Relaxed surfaces of La2ThNa3 (P-3m1)

Miller indices refer to the conventional cell with roughly a = 3.7 Å, c = 18.8 Å. A slab's termination, or an adsorbate's site, needn't be the most stable one. Unless it was free, the lattice is the bulk crystal's, which may come from another functional.

A (0001) slab (2 La, 3 Na and 1 Th atoms), relaxed in r2SCAN with the first 2 atoms held:
6
Lattice="3.6507 0 0 -1.8253 3.1616 0 0 0 31.3517" pbc="T T F"
La 1.825 1.054 14.417
Th 0 0 17.28
Na 0 0 7.938
Na 0 2.108 11.078
La 0 2.108 20.159
Na 1.825 1.054 23.429

A (01-12) slab (10 La, 15 Na and 5 Th atoms), relaxed in r2SCAN:
30
Lattice="3.6507 0 0 0 19.9493 0 0 0 27.8182" pbc="T T F"
Na 1.825 5.244 7.835
Na 0 8.687 7.777
La 0 1.626 7.944
Na 1.825 12.149 7.855
La 0 15.779 8.045
Th 1.825 18.671 8.205
La 1.825 2.873 10.84
Na 0 6.469 10.774
Na 1.825 9.858 10.791
Na 0 13.185 10.888
Th 0 19.778 11.041
La 1.825 16.685 11.072
La 0 4.035 13.8
Na 1.825 7.66 13.769
Th 1.825 1.002 13.909
Na 0 10.977 13.909
Na 1.825 14.293 14.049
La 0 17.919 14.018
La 1.825 5.269 16.746
Th 0 2.175 16.778
Na 0 8.768 16.93
Na 1.825 12.095 17.027
Na 0 15.484 17.044
La 1.825 19.081 16.978
Th 1.825 3.283 19.613
La 0 6.174 19.774
La 0 0.378 19.874
Na 1.825 9.804 19.963
Na 0 13.267 20.042
Na 1.825 16.709 19.984

A (10-12) slab (10 La, 15 Na and 5 Th atoms), relaxed in r2SCAN:
30
Lattice="3.6507 0 0 0 19.9493 0 0 0 31.4484" pbc="T T F"
La 0 14.729 8.057
Na 0 10.904 8.507
Na 0 7.127 9.548
Th 1.825 16.885 9.924
Na 0 3.349 10.489
La 1.825 13.46 10.867
Na 1.825 9.685 11.645
La 0 19.308 11.571
Na 1.825 5.946 12.588
Th 0 15.89 12.774
Na 1.825 2.265 13.588
La 0 12.506 13.929
La 1.825 18.36 14.586
Na 0 8.653 14.742
Na 0 4.964 15.724
Th 1.825 14.939 15.724
Na 0 1.275 16.706
La 1.825 11.518 16.862
La 0 17.371 17.52
Na 1.825 7.663 17.861
Th 0 13.987 18.675
Na 1.825 3.982 18.861
Na 1.825 0.244 19.803
La 0 10.569 19.877
La 1.825 16.417 20.582
Na 0 6.58 20.96
Th 1.825 12.993 21.524
Na 0 2.801 21.9
Na 0 18.974 22.941
La 0 15.149 23.392

A (01-13) slab (10 La, 15 Na and 5 Th atoms), relaxed in r2SCAN with the first 11 atoms held:
30
Lattice="3.6507 0 0 -1.8253 21.1648 0 0 0 29.2758" pbc="T T F"
Th 0 0 12.06
La 0 18.133 12.401
Na 1.825 14.632 12.977
Na 0 11.291 13.473
Na 1.825 7.95 13.969
La 0 4.449 14.545
Th 1.825 1.417 14.886
La 1.825 19.55 15.227
Na 0 16.049 15.803
Na 1.825 12.708 16.299
Na 0 9.367 16.795
Na -0.004 8.355 7.912
Na 1.819 5.03 8.343
La -0.013 1.477 8.852
Th -0.004 19.754 9.337
La 1.818 16.85 9.55
Na -0.003 13.216 10.054
Na 1.823 9.895 10.666
Na -0.002 6.546 11.134
La 1.823 3.018 11.65
La 1.822 5.937 17.284
Th -0.002 2.85 17.639
La -0.001 20.995 18.114
Na 1.826 17.483 18.552
Na 0.001 14.242 19.258
Na 1.825 10.803 19.625
La 0 7.211 20.153
Th 1.828 4.3 20.33
La 0.008 1.415 20.885
Na 0.006 19.016 21.307

A (02-23) slab (14 La, 21 Na and 7 Th atoms), relaxed in r2SCAN with the first 16 atoms held:
42
Lattice="3.6507 0 0 -1.8253 39.0118 0 0 0 26.1314" pbc="T T F"
Na 0 13.314 11.129
La 1.825 16.857 11.327
Th 0 19.89 11.653
La 1.825 22.924 11.979
Na 0 26.467 12.178
Na 1.825 29.835 12.42
Na 0 33.204 12.662
La 1.825 36.747 12.861
Th 1.825 0.769 13.187
La 0 3.802 13.513
Na 1.825 7.345 13.711
Na 0 10.714 13.953
Na 1.825 14.083 14.195
La 0 17.625 14.394
Th 1.825 20.659 14.72
La 0 23.692 15.046
Na 0.002 9.163 7.896
Na 1.826 12.567 8.033
La 0 16.207 8.266
Th 1.824 19.111 8.697
La -0.007 22.048 8.901
Na 1.82 25.624 9.152
Na -0.001 29.05 9.328
Na 1.826 32.508 9.595
La 0.003 36.158 9.791
Th 0 0.034 10.227
La 1.819 2.959 10.428
Na -0.006 6.542 10.604
Na 1.823 9.942 10.914
Na 1.825 27.192 15.339
Na 0.002 30.602 15.635
Na 1.833 34.017 15.713
La 0.011 37.595 15.941
Th -0.001 1.509 16.141
La 1.825 4.39 16.575
Na 0 8.034 16.76
Na 1.826 11.505 17.029
Na 0.004 14.91 17.219
La 1.829 18.483 17.47
Th 0.003 21.42 17.68
La 1.825 24.311 18.125
Na 0 27.861 18.349

A (10-10) slab (10 La, 15 Na and 5 Th atoms), relaxed in r2SCAN:
30
Lattice="3.6507 0 0 0 18.9206 0 0 0 32.5017" pbc="T T F"
Na 1.825 12.583 7.84
La 0 15.935 9.048
Na 1.825 9.307 9.687
Th 1.825 18.621 10.122
La 0 2.544 10.806
Na 0 12.496 10.931
Na 1.825 6.056 11.745
La 1.825 15.784 12.199
Na 0 9.335 12.945
Th 0 18.736 13.152
La 1.825 2.772 13.946
Na 1.825 12.544 14.243
Na 0 6.21 15.014
La 0 16.007 15.378
Th 1.825 0 16.251
Na 1.825 9.46 16.251
La 0 2.913 17.124
Na 0 12.71 17.488
Na 1.825 6.377 18.259
La 1.825 16.148 18.556
Th 0 0.185 19.35
Na 0 9.586 19.557
La 1.825 3.136 20.303
Na 1.825 12.865 20.757
Na 0 6.425 21.571
La 0 16.377 21.696
Th 1.825 0.299 22.38
Na 1.825 9.614 22.815
La 0 2.986 23.453
Na 1.825 6.338 24.661
